Relaxed surfaces of Au6Sn3Li7Mg3In3Na2 (P3m1)

Miller indices refer to the conventional cell with roughly a = 4.7 Å, c = 22.9 Å. A slab's termination, or an adsorbate's site, needn't be the most stable one. Unless it was free, the lattice is the bulk crystal's, which may come from another functional.

A (10-12) slab (18 Au, 9 In, 21 Li, 9 Mg, 6 Na and 9 Sn atoms), relaxed in r2SCAN+rVV10 with the first 26 atoms held:
72
Lattice="4.654 0 0 0 24.3065 0 0 0 26.226" pbc="T T F"
Au 0 1.722 11.212
Au 2.327 13.872 11.211
In 2.327 6.7 11.538
Sn 0 18.814 11.525
Li 0 11.629 11.847
Li 2.327 23.735 11.83
Mg 0 4.456 12.174
Li 2.327 16.565 12.158
Au 2.327 9.534 12.534
Au 0 21.703 12.54
In 2.327 2.154 12.788
In 0 14.364 12.808
Li 0 7.171 13.128
Li 2.327 19.155 13.068
Mg 2.327 12.178 13.464
Mg 0 24.293 13.45
Au 2.327 4.786 13.714
Au 0 16.98 13.728
Sn 0 9.87 14.077
Sn 2.327 21.983 14.063
Li 0 2.666 14.393
Li 2.327 14.885 14.415
Na 2.327 7.574 14.694
Na 0 19.71 14.688
Au 2.327 0.385 15.015
Au 0 12.535 15.014
Li 0 0.899 7.619
Li 0 21.744 7.647
Li 2.327 9.713 7.657
Au 2.327 2.918 7.765
Li 2.327 12.782 7.768
In 0 8.066 7.897
Sn 2.327 20.139 7.935
Mg 2.327 6.144 8.445
Li 0 18.419 8.487
Au 0 10.921 8.659
Au 2.327 22.838 8.722
In 0 3.552 8.875
In 2.327 15.595 8.951
Mg 0 13.521 9.595
Mg 2.327 1.143 9.666
Au 0 6.072 9.992
Au 2.327 18.171 9.997
Sn 0 23.324 10.124
Sn 2.327 11.201 10.178
Li 2.327 3.997 10.514
Li 0 16.261 10.603
Na 0 8.91 10.802
Na 2.327 20.983 10.863
Sn 2.327 17.623 15.333
In 0 5.413 15.353
Li 0 22.381 15.625
Li 2.327 10.171 15.682
Li 0 15.225 15.777
Mg 2.327 3.026 15.862
Au 0 8.094 16.382
Au 2.327 20.311 16.379
In 2.327 13.059 16.677
In 0 0.706 16.866
Li 0 17.725 17.024
Li 2.327 5.611 17.059
Au 0 3.426 17.239
Mg 0 10.702 17.197
Au 2.327 15.709 17.208
Mg 2.327 22.891 17.268
Sn 0 20.728 17.934
Sn 2.327 8.296 18.034
Li 0 14.127 18.282
Au 2.327 10.95 18.373
Li 2.327 2.103 18.493
Na 2.327 18.692 18.93
Na 0 6.236 18.952

A (10-14) slab (24 Au, 12 In, 28 Li, 12 Mg, 8 Na and 12 Sn atoms), relaxed in r2SCAN+rVV10 with the first 36 atoms held:
96
Lattice="4.654 0 0 0 28.0311 0 0 0 27.999" pbc="T T F"
In 0 2.254 12.237
Na 2.327 9.272 12.244
Li 2.327 18.614 12.243
Sn 0 20.951 12.244
Na 2.327 23.273 12.234
Sn 0 25.63 12.249
Mg 2.327 4.637 12.27
In 0 6.969 12.267
Sn 0 11.649 12.273
Mg 2.327 14.037 12.31
In 0 16.319 12.272
Mg 2.327 28.019 12.286
Au 0 4.537 13.842
Li 2.327 20.86 13.822
Li 2.327 2.312 13.92
Li 2.327 6.991 13.925
Li 2.327 11.629 13.901
Au 0 13.961 13.898
Au 0 18.587 13.866
Li 2.327 25.604 13.873
Au 0 27.979 13.9
Au 0 9.426 13.995
Li 2.327 16.384 13.96
Au 0 23.455 14.004
Na 0 6.954 15.541
Li 0 16.296 15.54
Sn 2.327 18.633 15.541
Na 0 20.955 15.531
Sn 2.327 23.312 15.546
In 2.327 27.967 15.534
Mg 0 2.319 15.567
In 2.327 4.651 15.564
Sn 2.327 9.331 15.57
Mg 0 11.719 15.607
In 2.327 14.001 15.569
Mg 0 25.701 15.583
Au 0 0.198 7.711
Na 0 25.29 8.239
Na 0 11.764 8.26
In 2.327 4.587 8.923
Sn 2.327 14.115 8.914
Sn 2.327 27.977 8.873
Mg 0 2.497 9
In 2.327 9.252 9.023
Li 0 21.102 9.023
Sn 2.327 23.192 9.018
Mg 0 7.101 9.089
Mg 0 16.213 9.068
In 2.327 18.58 9.072
Li 0 9.641 10.488
Li 0 13.748 10.535
Li 0 27.764 10.471
Au 2.327 2.26 10.615
Au 2.327 6.806 10.578
Au 2.327 11.783 10.567
Au 2.327 20.897 10.615
Li 0 23.394 10.594
Au 2.327 25.742 10.613
Li 0 4.691 10.681
Au 2.327 16.281 10.701
Li 0 18.67 10.726
Au 2.327 2.22 17.118
Au 2.327 11.648 17.11
Li 0 23.173 17.147
Au 2.327 25.682 17.142
Li 0 4.701 17.185
Li 0 9.205 17.18
Li 0 14.192 17.155
Au 2.327 16.304 17.182
Li 0 18.642 17.184
Li 0 28.023 17.158
Au 2.327 7.087 17.333
Au 2.327 21.021 17.309
Li 2.327 13.903 18.524
Mg 2.327 23.377 18.706
Mg 2.327 9.453 18.81
In 0 11.703 18.811
Mg 2.327 27.957 18.8
In 0 2.307 18.856
Na 2.327 4.627 18.905
Sn 0 16.477 18.876
In 0 25.654 18.876
Sn 0 20.869 19.046
Sn 0 6.92 19.075
Na 2.327 18.666 19.293
Au 0 14.067 19.994
Au 0 23.305 20.138
Au 0 9.372 20.16
Au 0 28.002 20.178
Au 0 4.519 20.385
Li 2.327 15.559 20.53
Li 2.327 11.867 20.661
Li 2.327 25.536 20.809
Li 2.327 2.038 20.86
Li 2.327 7.47 20.878
Li 2.327 21.815 20.98
